Relaxed structures from a DFT study of C2H6 adsorbed on bare monoclinic HfO2(-111)

They can include metastable forms and reference structures, such as a clean host or a free molecule. Learned potentials proposed many of the starting structures, and made any amorphous part.

A slab (C2H6Hf36O72), relaxed in r2SCAN+rVV10 with the first 36 atoms held:
116
Lattice="11.8704 0 0 -4.9449 11.0328 0 0 0 30" pbc="T T F"
O 7.925 3.174 5
O 2.319 6.852 5
O -3.286 10.529 5
O 10.59 0.415 5.448
O 4.985 4.093 5.448
O -0.62 7.771 5.448
O 4.385 0.5 5.553
O -1.22 4.177 5.553
O 5.045 7.855 5.553
O 8.164 0.628 5.949
Hf 9.442 2.306 5.904
O 2.559 4.306 5.949
Hf 3.837 5.984 5.904
O -3.046 7.983 5.949
Hf -1.768 9.662 5.904
O 1.771 1.988 6.135
O 8.036 5.665 6.135
O 2.431 9.343 6.135
Hf 3.791 2.556 6.16
Hf -1.815 6.234 6.16
Hf 4.451 9.911 6.16
Hf 6.25 0.095 6.445
Hf 0.579 0.316 6.425
Hf 0.645 3.773 6.445
Hf 6.844 3.994 6.425
Hf 6.91 7.45 6.445
Hf 1.239 7.671 6.425
O 5.826 2.099 6.943
O 0.221 5.776 6.943
O 6.486 9.454 6.943
O -0.571 2.208 7.154
O 5.695 5.886 7.154
O 0.089 9.564 7.154
O 8.513 3.061 7.492
O 2.908 6.738 7.492
O -2.697 10.416 7.492
O 3.738 2.897 8.13
O -1.868 6.574 8.131
O 4.398 10.248 8.131
O 6.638 0.182 8.496
O 1.031 3.859 8.497
O 7.298 7.537 8.497
O 0.225 0.262 8.734
O 6.491 3.94 8.734
O 0.885 7.618 8.734
Hf 5.486 2.024 9.032
Hf -0.121 5.703 9.037
Hf 6.147 9.377 9.032
O 4.212 0.432 9.186
O -1.391 4.107 9.196
O 4.875 7.786 9.195
Hf -0.286 2.24 9.272
Hf 5.98 5.918 9.274
Hf 0.372 9.596 9.273
Hf 8.539 3.539 9.5
Hf 2.935 7.215 9.5
Hf -2.671 10.897 9.499
O 9.642 1.67 9.575
O 4.041 5.347 9.579
O -1.565 9.028 9.586
Hf 8.373 0.079 9.74
Hf 2.766 3.756 9.741
Hf -2.835 7.43 9.747
O 1.762 1.841 10.04
O 8.027 5.516 10.043
O 2.422 9.193 10.042
O 7.22 1.918 10.278
O 1.62 5.596 10.274
O -3.989 9.273 10.279
O 4.514 2.879 10.646
O -1.102 6.552 10.647
O 5.176 10.239 10.645
O -0.262 2.714 11.281
O 6.011 6.405 11.281
O 0.411 10.111 11.273
O 8.825 3.568 11.617
O 3.231 7.248 11.621
O -2.388 10.934 11.617
O 8.035 0.004 11.831
O 2.425 3.685 11.831
O -3.175 7.36 11.842
Hf 1.41 1.79 12.348
Hf 7.609 2.006 12.33
Hf 7.676 5.463 12.347
Hf 2.004 5.689 12.329
Hf 2.073 9.142 12.33
Hf -3.603 9.368 12.328
O 0.868 7.478 12.537
O 0.217 0.118 12.641
Hf 4.464 3.227 12.615
O 6.483 3.793 12.626
Hf -1.145 6.9 12.63
Hf 5.123 10.578 12.615
O 0.086 5.155 12.813
O 6.355 8.833 12.838
O 5.702 1.477 12.857
Hf -1.191 3.474 12.865
Hf 5.079 7.151 12.87
Hf -0.529 10.834 12.863
O 9.472 1.603 13.226
O 3.88 5.274 13.214
O -1.742 8.977 13.219
O 3.269 1.688 13.326
O -2.342 5.349 13.33
O 3.924 9.041 13.328
O 0.33 2.614 13.775
O 6.595 6.279 13.775
O 0.974 9.928 13.77
H -0.153 7.848 14.802
H 1.566 5.805 14.912
H -0.795 6.252 15.372
C -0.087 7.065 15.566
H 2.063 7.366 15.607
C 1.34 6.552 15.684
H -0.416 7.549 16.486
H 1.509 6.036 16.63

A slab (C2H6Hf36O72), relaxed in r2SCAN+rVV10 with the first 36 atoms held:
116
Lattice="11.8704 0 0 -4.9449 11.0328 0 0 0 30" pbc="T T F"
O 7.925 3.174 5
O 2.319 6.852 5
O -3.286 10.529 5
O 10.59 0.415 5.448
O 4.985 4.093 5.448
O -0.62 7.771 5.448
O 4.385 0.5 5.553
O -1.22 4.177 5.553
O 5.045 7.855 5.553
O 8.164 0.628 5.949
Hf 9.442 2.306 5.904
O 2.559 4.306 5.949
Hf 3.837 5.984 5.904
O -3.046 7.983 5.949
Hf -1.768 9.662 5.904
O 1.771 1.988 6.135
O 8.036 5.665 6.135
O 2.431 9.343 6.135
Hf 3.791 2.556 6.16
Hf -1.815 6.234 6.16
Hf 4.451 9.911 6.16
Hf 6.25 0.095 6.445
Hf 0.579 0.316 6.425
Hf 0.645 3.773 6.445
Hf 6.844 3.994 6.425
Hf 6.91 7.45 6.445
Hf 1.239 7.671 6.425
O 5.826 2.099 6.943
O 0.221 5.776 6.943
O 6.486 9.454 6.943
O -0.571 2.208 7.154
O 5.695 5.886 7.154
O 0.089 9.564 7.154
O 8.513 3.061 7.492
O 2.908 6.738 7.492
O -2.697 10.416 7.492
O 3.737 2.893 8.131
O -1.867 6.574 8.13
O 4.397 10.252 8.132
O 6.638 0.182 8.497
O 1.032 3.86 8.496
O 7.296 7.537 8.496
O 0.225 0.263 8.735
O 6.49 3.94 8.734
O 0.886 7.618 8.734
Hf 5.487 2.022 9.032
Hf -0.119 5.701 9.032
Hf 6.143 9.382 9.038
O 4.214 0.431 9.194
O -1.393 4.11 9.186
O 4.874 7.785 9.194
Hf -0.288 2.24 9.273
Hf 5.979 5.918 9.272
Hf 0.375 9.596 9.274
Hf 8.539 3.542 9.498
Hf 2.934 7.217 9.5
Hf -2.67 10.893 9.5
O 9.646 1.673 9.586
O 4.038 5.348 9.576
O -1.564 9.025 9.579
Hf 8.376 0.075 9.749
Hf 2.767 3.756 9.74
Hf -2.839 7.433 9.74
O 1.762 1.838 10.042
O 8.027 5.519 10.038
O 2.422 9.195 10.044
O 7.222 1.918 10.279
O 1.615 5.595 10.278
O -3.986 9.273 10.274
O 4.516 2.883 10.645
O -1.091 6.557 10.646
O 5.166 10.23 10.651
O -0.25 2.755 11.273
O 6.005 6.397 11.28
O 0.405 10.084 11.281
O 8.822 3.58 11.617
O 3.219 7.245 11.616
O -2.375 10.926 11.62
O 8.036 0.006 11.844
O 2.429 3.683 11.831
O -3.18 7.362 11.829
Hf 1.412 1.787 12.332
Hf 7.607 2.013 12.327
Hf 7.675 5.468 12.347
Hf 2.004 5.685 12.329
Hf 2.071 9.141 12.347
Hf -3.603 9.364 12.325
O 0.209 0.124 12.545
Hf 4.462 3.224 12.615
O 6.481 3.796 12.637
Hf -1.142 6.905 12.614
O 0.877 7.472 12.626
Hf 5.123 10.581 12.636
O 5.694 1.479 12.839
O 6.356 8.833 12.826
Hf -1.191 3.481 12.862
O 0.096 5.156 12.855
Hf 5.075 7.152 12.866
Hf -0.527 10.83 12.87
O 9.467 1.625 13.219
O 3.867 5.282 13.226
O -1.73 8.954 13.218
O 3.264 1.687 13.327
O -2.337 5.367 13.325
O 3.925 9.026 13.327
O 0.313 2.578 13.77
O 6.594 6.287 13.774
O 0.989 9.957 13.775
H 11.08 0.633 14.884
H -3.85 9.934 14.948
H 5.49 9.987 15.145
C 6.11 10.798 15.551
C -4.353 10.31 15.848
H 1.212 0.085 16.238
H 10.545 0.095 16.458
H 7.523 9.488 16.564

A slab (C2H6Hf36O72), relaxed in r2SCAN+rVV10 with the first 36 atoms held:
116
Lattice="11.8704 0 0 -4.9449 11.0328 0 0 0 30" pbc="T T F"
O 7.925 3.174 5
O 2.319 6.852 5
O -3.286 10.529 5
O 10.59 0.415 5.448
O 4.985 4.093 5.448
O -0.62 7.771 5.448
O 4.385 0.5 5.553
O -1.22 4.177 5.553
O 5.045 7.855 5.553
O 8.164 0.628 5.949
Hf 9.442 2.306 5.904
O 2.559 4.306 5.949
Hf 3.837 5.984 5.904
O -3.046 7.983 5.949
Hf -1.768 9.662 5.904
O 1.771 1.988 6.135
O 8.036 5.665 6.135
O 2.431 9.343 6.135
Hf 3.791 2.556 6.16
Hf -1.815 6.234 6.16
Hf 4.451 9.911 6.16
Hf 6.25 0.095 6.445
Hf 0.579 0.316 6.425
Hf 0.645 3.773 6.445
Hf 6.844 3.994 6.425
Hf 6.91 7.45 6.445
Hf 1.239 7.671 6.425
O 5.826 2.099 6.943
O 0.221 5.776 6.943
O 6.486 9.454 6.943
O -0.571 2.208 7.154
O 5.695 5.886 7.154
O 0.089 9.564 7.154
O 8.513 3.061 7.492
O 2.908 6.738 7.492
O -2.697 10.416 7.492
O 3.737 2.897 8.132
O -1.868 6.57 8.131
O 4.399 10.252 8.13
O 6.636 0.182 8.496
O 1.033 3.86 8.497
O 7.298 7.537 8.496
O 0.226 0.263 8.734
O 6.49 3.941 8.735
O 0.885 7.617 8.733
Hf 5.483 2.026 9.038
Hf -0.118 5.7 9.032
Hf 6.146 9.379 9.032
O 4.213 0.43 9.195
O -1.391 4.108 9.195
O 4.872 7.787 9.186
Hf -0.285 2.241 9.274
Hf 5.978 5.918 9.273
Hf 0.374 9.595 9.272
Hf 8.54 3.538 9.5
Hf 2.934 7.219 9.498
Hf -2.671 10.895 9.5
O 9.646 1.67 9.579
O 4.04 5.35 9.586
O -1.568 9.025 9.576
Hf 8.371 0.078 9.74
Hf 2.771 3.752 9.749
Hf -2.838 7.434 9.74
O 1.762 1.839 10.044
O 8.027 5.516 10.042
O 2.422 9.196 10.038
O 7.225 1.918 10.274
O 1.617 5.596 10.279
O -3.991 9.273 10.278
O -1.09 6.561 10.645
O 5.174 10.234 10.646
O 4.505 2.875 10.651
O -0.256 2.727 11.281
O 6.015 6.432 11.273
O 0.4 10.073 11.28
O 8.835 3.571 11.62
O 3.216 7.258 11.617
O -2.386 10.922 11.617
O 8.03 0.006 11.829
O 2.431 3.683 11.844
O -3.176 7.36 11.831
Hf 1.41 1.786 12.347
Hf 7.608 2.009 12.325
Hf 7.677 5.464 12.332
Hf 2.001 5.691 12.327
Hf 2.069 9.145 12.347
Hf -3.602 9.362 12.329
O 6.474 3.801 12.545
O 0.217 0.116 12.626
Hf 4.462 3.225 12.636
Hf -1.143 6.901 12.615
O 0.876 7.473 12.637
Hf 5.124 10.582 12.615
O 5.696 1.477 12.825
O 0.089 5.156 12.839
Hf -1.188 3.474 12.87
Hf 5.074 7.158 12.862
O 6.361 8.833 12.856
Hf -0.531 10.829 12.866
O 9.48 1.598 13.218
O 3.861 5.302 13.219
O -1.738 8.959 13.226
O 3.264 1.67 13.327
O -2.342 5.364 13.328
O 3.928 9.044 13.325
O 0.329 2.601 13.775
O 6.578 6.254 13.77
O 0.988 9.964 13.774
H 5.465 4.294 14.875
H 7.35 2.553 14.95
H 4.828 2.616 15.158
C 5.447 3.434 15.551
C 6.859 2.957 15.844
H 7.483 3.777 16.202
H 4.943 3.773 16.458
H 6.876 2.157 16.584

A slab (C2H6Hf36O72), relaxed in r2SCAN+rVV10 with the first 36 atoms held:
116
Lattice="11.8704 0 0 -4.9449 11.0328 0 0 0 30" pbc="T T F"
O 7.925 3.174 5
O 2.319 6.852 5
O -3.286 10.529 5
O 10.59 0.415 5.448
O 4.985 4.093 5.448
O -0.62 7.771 5.448
O 4.385 0.5 5.553
O -1.22 4.177 5.553
O 5.045 7.855 5.553
O 8.164 0.628 5.949
Hf 9.442 2.306 5.904
O 2.559 4.306 5.949
Hf 3.837 5.984 5.904
O -3.046 7.983 5.949
Hf -1.768 9.662 5.904
O 1.771 1.988 6.135
O 8.036 5.665 6.135
O 2.431 9.343 6.135
Hf 3.791 2.556 6.16
Hf -1.815 6.234 6.16
Hf 4.451 9.911 6.16
Hf 6.25 0.095 6.445
Hf 0.579 0.316 6.425
Hf 0.645 3.773 6.445
Hf 6.844 3.994 6.425
Hf 6.91 7.45 6.445
Hf 1.239 7.671 6.425
O 5.826 2.099 6.943
O 0.221 5.776 6.943
O 6.486 9.454 6.943
O -0.571 2.208 7.154
O 5.695 5.886 7.154
O 0.089 9.564 7.154
O 8.513 3.061 7.492
O 2.908 6.738 7.492
O -2.697 10.416 7.492
O 3.737 2.893 8.131
O -1.867 6.574 8.13
O 4.397 10.252 8.132
O 6.638 0.182 8.497
O 1.032 3.859 8.496
O 7.296 7.537 8.497
O 0.225 0.263 8.735
O 6.49 3.94 8.734
O 0.886 7.618 8.734
Hf 5.487 2.022 9.032
Hf -0.119 5.701 9.032
Hf 6.144 9.381 9.037
O 4.214 0.431 9.195
O -1.393 4.109 9.185
O 4.874 7.785 9.195
Hf -0.288 2.24 9.273
Hf 5.979 5.918 9.272
Hf 0.375 9.596 9.274
Hf 8.539 3.542 9.498
Hf 2.934 7.217 9.5
Hf -2.671 10.893 9.5
O 9.645 1.672 9.586
O 4.037 5.347 9.575
O -1.564 9.025 9.579
Hf 8.375 0.075 9.748
Hf 2.767 3.756 9.74
Hf -2.839 7.434 9.741
O 1.762 1.838 10.042
O 8.027 5.519 10.039
O 2.422 9.194 10.043
O 7.222 1.918 10.279
O 1.614 5.595 10.278
O -3.985 9.274 10.274
O 4.516 2.883 10.645
O -1.091 6.556 10.646
O 5.164 10.229 10.649
O -0.25 2.755 11.273
O 6.004 6.394 11.281
O 0.405 10.083 11.281
O 8.822 3.58 11.617
O 3.219 7.245 11.617
O -2.374 10.926 11.621
O 8.035 0.005 11.843
O 2.429 3.682 11.831
O -3.18 7.362 11.83
Hf 1.412 1.787 12.331
Hf 7.607 2.013 12.327
Hf 7.675 5.467 12.347
Hf 2.004 5.684 12.33
Hf 2.07 9.14 12.347
Hf -3.602 9.366 12.327
O 0.208 0.123 12.54
Hf 4.462 3.223 12.615
O 6.481 3.796 12.639
Hf -1.142 6.905 12.615
O 0.877 7.471 12.626
Hf 5.121 10.578 12.633
O 5.694 1.478 12.838
O 6.353 8.833 12.818
Hf -1.19 3.48 12.863
O 0.097 5.155 12.857
Hf 5.074 7.152 12.866
Hf -0.527 10.829 12.87
O 9.467 1.623 13.218
O 3.867 5.281 13.226
O -1.727 8.952 13.216
O 3.264 1.687 13.328
O -2.337 5.366 13.325
O 3.923 9.026 13.329
O 0.313 2.574 13.77
O 6.594 6.29 13.775
O 0.989 9.956 13.775
H 11.056 0.527 14.805
H -4.019 9.566 14.937
H 5.446 9.948 15.309
C 6.138 10.762 15.555
C -4.312 10.253 15.74
H 1.349 0.044 15.767
H 10.699 0.189 16.468
H -4.204 9.676 16.659
